Relaxed surfaces of Pt (Fm-3m)

Miller indices refer to the conventional cell with roughly a = 3.9 Å. A slab's termination, or an adsorbate's site, needn't be the most stable one. Unless it was free, the lattice is the bulk crystal's, which may come from another functional.

A (111) slab with CO added as an adsorbate (COPt28), relaxed in RPBE with the first 14 atoms held:
30
Lattice="-1.4116 7.3351 0 -7.0582 2.445 0 0 0 21.1356" pbc="T T F"
Pt 0 0 5.853
Pt -4.235 2.445 5.853
Pt -1.412 2.445 5.853
Pt -5.647 4.89 5.853
Pt -2.823 4.89 5.853
Pt -7.058 7.335 5.853
Pt -4.235 7.335 5.853
Pt -2.823 1.63 8.176
Pt -7.058 4.075 8.176
Pt -4.235 4.075 8.176
Pt -1.412 4.075 8.176
Pt -5.647 6.52 8.176
Pt -2.823 6.52 8.176
Pt -7.058 8.965 8.176
Pt -1.411 5.704 10.439
Pt -1.41 0.816 10.475
Pt -5.615 3.252 10.465
Pt -2.824 3.259 10.475
Pt -7.079 5.681 10.466
Pt -4.243 5.734 10.466
Pt -5.644 8.147 10.475
Pt -5.644 4.888 12.768
Pt -2.827 4.937 12.76
Pt -7.095 7.303 12.76
Pt -8.421 9.758 12.76
Pt -1.386 2.445 12.888
Pt -4.246 2.461 12.885
Pt -4.242 7.312 12.887
C -2.816 1.627 14.208
O -2.82 1.628 15.401

A (111) slab with CO added as an adsorbate (COPt28), relaxed in RPBE with the first 14 atoms held:
30
Lattice="-1.4116 7.3351 0 -7.0582 2.445 0 0 0 21.1356" pbc="T T F"
Pt 0 0 5.853
Pt -4.235 2.445 5.853
Pt -1.412 2.445 5.853
Pt -5.647 4.89 5.853
Pt -2.823 4.89 5.853
Pt -7.058 7.335 5.853
Pt -4.235 7.335 5.853
Pt -2.823 1.63 8.176
Pt -7.058 4.075 8.176
Pt -4.235 4.075 8.176
Pt -1.412 4.075 8.176
Pt -5.647 6.52 8.176
Pt -2.823 6.52 8.176
Pt -7.058 8.965 8.176
Pt -7.052 5.695 10.436
Pt -1.411 5.705 10.441
Pt -1.413 0.813 10.467
Pt -5.613 3.25 10.482
Pt -2.837 3.268 10.474
Pt -4.237 5.751 10.487
Pt -5.639 8.16 10.475
Pt -7.111 7.32 12.746
Pt -7.056 2.451 12.766
Pt -1.36 2.472 12.751
Pt -5.635 4.87 12.771
Pt -2.835 4.922 12.77
Pt -4.243 2.447 12.945
Pt -4.25 7.33 12.942
C -3.443 1.274 14.385
O -3.406 1.296 15.565

A (111) slab with CO added as an adsorbate (COPt28), relaxed in RPBE with the first 14 atoms held:
30
Lattice="-1.4116 7.3351 0 -7.0582 2.445 0 0 0 21.1356" pbc="T T F"
Pt 0 0 5.853
Pt -4.235 2.445 5.853
Pt -1.412 2.445 5.853
Pt -5.647 4.89 5.853
Pt -2.823 4.89 5.853
Pt -7.058 7.335 5.853
Pt -4.235 7.335 5.853
Pt -2.823 1.63 8.176
Pt -7.058 4.075 8.176
Pt -4.235 4.075 8.176
Pt -1.412 4.075 8.176
Pt -5.647 6.52 8.176
Pt -2.823 6.52 8.176
Pt -7.058 8.965 8.176
Pt -2.821 3.259 10.428
Pt -7.062 5.715 10.44
Pt -4.24 5.693 10.44
Pt -5.632 8.148 10.44
Pt -1.384 0.799 10.501
Pt -5.671 3.242 10.503
Pt -1.41 5.734 10.502
Pt -4.199 2.441 12.756
Pt -1.422 2.469 12.756
Pt -5.626 4.913 12.76
Pt -2.835 4.86 12.756
Pt -7.039 7.304 12.759
Pt -4.261 7.333 12.758
Pt -8.465 9.776 12.994
C -1.414 7.324 14.842
O -1.42 7.319 15.997
